Relaxed structures: P63/mmc K3As(10-10) on Pn-3m Cu2O(111)

1 cell of K3As(10-10) on 2 of Cu2O(111), with [1-210] along [10-1]; the film is strained by +4.2% and +2.1% in the plane and −1.7% along its normal. The learned potential PET-MAD placed the film on the substrate, for up to three pairs of terminations. DFT then relaxed up to 6 Å on each side of the interface, with the rest of the substrate held and the rest of the film rigid, and the same atoms of each slab alone.

The interface (10 As, 72 Cu, 30 K and 36 O atoms), relaxed in r2SCAN+rVV10:
148
Lattice="5.996 0 0 0 10.3853 0 0 0 60.48" pbc="T T F"
O 3 1.224 7.524
O 0.002 6.417 7.524
Cu 1.522 0.423 8.18
Cu 4.491 0.457 8.195
Cu 2.971 2.905 8.19
Cu 1.493 5.65 8.195
Cu 4.52 5.616 8.18
Cu 5.969 8.097 8.19
Cu 0.071 2.359 8.416
Cu 3.069 7.552 8.416
O 2.999 4.689 8.68
O 0.001 9.882 8.68
O 5.981 3.45 9.966
O 2.983 8.642 9.966
Cu 3.003 4.962 10.517
Cu 5.989 5.174 10.545
Cu 0.005 10.155 10.517
Cu 2.991 10.367 10.545
Cu 1.473 2.615 10.646
Cu 4.501 2.601 10.632
Cu 1.503 7.794 10.632
Cu 4.471 7.808 10.646
O 2.986 1.71 11.153
O 5.984 6.903 11.153
O 0 0 12.351
O 2.998 5.193 12.351
Cu 0 1.731 12.963
Cu 2.998 1.731 12.963
Cu 1.499 4.327 12.963
Cu 4.497 4.327 12.963
Cu 0 6.923 12.963
Cu 2.998 6.923 12.963
Cu 1.499 9.52 12.963
Cu 4.497 9.52 12.963
O 0 3.462 13.575
O 2.998 8.654 13.575
O 2.998 1.731 14.799
O 0 6.923 14.799
Cu 1.499 0.865 15.411
Cu 4.497 0.865 15.411
Cu 0 3.462 15.411
Cu 2.998 3.462 15.411
Cu 1.499 6.058 15.411
Cu 4.497 6.058 15.411
Cu 0 8.654 15.411
Cu 2.998 8.654 15.411
O 0 0 16.022
O 2.998 5.193 16.022
O 0 3.462 17.246
O 2.998 8.654 17.246
Cu 0 0 17.858
Cu 2.998 0 17.858
Cu 1.499 2.596 17.858
Cu 4.497 2.596 17.858
Cu 0 5.193 17.858
Cu 2.998 5.193 17.858
Cu 1.499 7.789 17.858
Cu 4.497 7.789 17.858
O 2.998 1.731 18.47
O 0 6.923 18.47
O 0 0 19.694
O 2.998 5.193 19.694
Cu 0 1.731 20.306
Cu 2.998 1.731 20.306
Cu 1.499 4.327 20.306
Cu 4.497 4.327 20.306
Cu 0 6.923 20.306
Cu 2.998 6.923 20.306
Cu 1.499 9.52 20.306
Cu 4.497 9.52 20.306
O 0 3.462 20.918
O 2.998 8.654 20.918
O 2.998 1.731 22.142
O 0 6.923 22.142
Cu 1.499 0.865 22.754
Cu 4.497 0.865 22.754
Cu 0 3.462 22.754
Cu 2.998 3.462 22.754
Cu 1.499 6.058 22.754
Cu 4.497 6.058 22.754
Cu 0 8.654 22.754
Cu 2.998 8.654 22.754
O 0 0.005 23.348
O 2.998 5.191 23.312
O 5.982 3.361 24.575
O 3.001 8.775 24.572
Cu 2.995 5.129 25.129
Cu 5.99 5.155 25.143
Cu 1.441 7.832 25.079
Cu 4.579 7.847 25.052
Cu 1.547 2.507 25.241
Cu 4.413 2.525 25.244
Cu 5.982 10.321 25.18
Cu 2.981 0.102 25.364
O 0.001 6.895 25.822
O 2.984 1.763 26.213
Cu 3.067 7.097 26.814
O 2.989 5.183 26.951
O 5.95 10.247 27.024
Cu 5.958 1.7 27.171
Cu 1.457 4.201 27.223
Cu 4.526 4.23 27.268
Cu 1.497 9.28 27.352
Cu 4.401 9.296 27.372
Cu 5.884 7.044 27.83
O 5.991 3.359 27.874
O 2.945 8.479 28.089
Cu 3.025 2.031 28.298
K 2.819 6.038 29.324
K 5.979 0.263 29.722
K 0.034 3.878 30.216
As 5.86 7.188 30.188
K 2.973 9.114 30.526
As 3.021 2.144 30.756
K 3.32 5.366 32.134
K 0.157 1.69 32.977
K 0.165 7.332 33.282
K 3.132 3.341 35.034
As 3.13 6.762 34.974
K 3.129 10.182 35.031
As 0.134 1.568 36.723
K 0.131 4.984 36.664
K 0.135 8.538 36.666
K 3.131 1.569 38.33
K 3.131 6.762 38.265
K 0.134 3.341 39.932
As 0.132 6.762 39.872
K 0.131 10.182 39.929
As 3.132 1.568 41.621
K 3.129 4.984 41.562
K 3.133 8.538 41.563
K 0.133 1.569 43.227
K 0.133 6.762 43.163
K 3.132 3.341 44.83
As 3.13 6.762 44.77
K 3.129 10.182 44.827
As 0.134 1.568 46.519
K 0.131 4.984 46.46
K 0.135 8.538 46.461
K 3.13 1.564 48.04
K 3.125 6.761 48.111
K 0.12 3.334 49.689
K 0.128 10.192 49.688
As 0.12 6.757 49.767
As 3.127 1.573 51.295
K 3.121 4.9 51.413
K 3.136 8.633 51.422
K 0.137 1.581 53.038

The strained slab of P63/mmc K3As(10-10) alone (10 As and 30 K atoms), relaxed in r2SCAN+rVV10:
40
Lattice="5.996 0 0 0 10.3853 0 0 0 38.4" pbc="T T F"
K 3.113 6.815 6.909
K 0.122 3.483 8.527
K 0.118 10.135 8.531
As 0.108 6.808 8.652
As 3.113 1.611 10.181
K 3.116 5.045 10.26
K 3.116 8.57 10.26
K 0.121 1.614 11.834
K 0.124 6.805 11.908
As 3.123 6.808 13.427
K 3.124 3.387 13.487
K 3.121 10.229 13.484
K 0.123 5.03 15.117
K 0.127 8.584 15.118
As 0.126 1.614 15.176
K 3.123 6.808 16.718
K 3.123 1.615 16.783
As 0.124 6.808 18.325
K 0.126 3.387 18.385
K 0.123 10.229 18.382
K 3.121 5.03 20.015
K 3.125 8.584 20.016
As 3.124 1.614 20.074
K 0.125 6.808 21.616
K 0.125 1.615 21.68
As 3.123 6.808 23.223
K 3.124 3.387 23.283
K 3.121 10.229 23.28
K 0.123 5.03 24.913
K 0.127 8.584 24.914
As 0.126 1.614 24.972
K 3.122 1.611 26.493
K 3.118 6.808 26.564
K 0.112 3.38 28.142
K 0.121 10.239 28.141
As 0.112 6.803 28.22
As 3.119 1.619 29.748
K 3.113 4.946 29.866
K 3.128 8.679 29.875
K 0.129 1.628 31.491
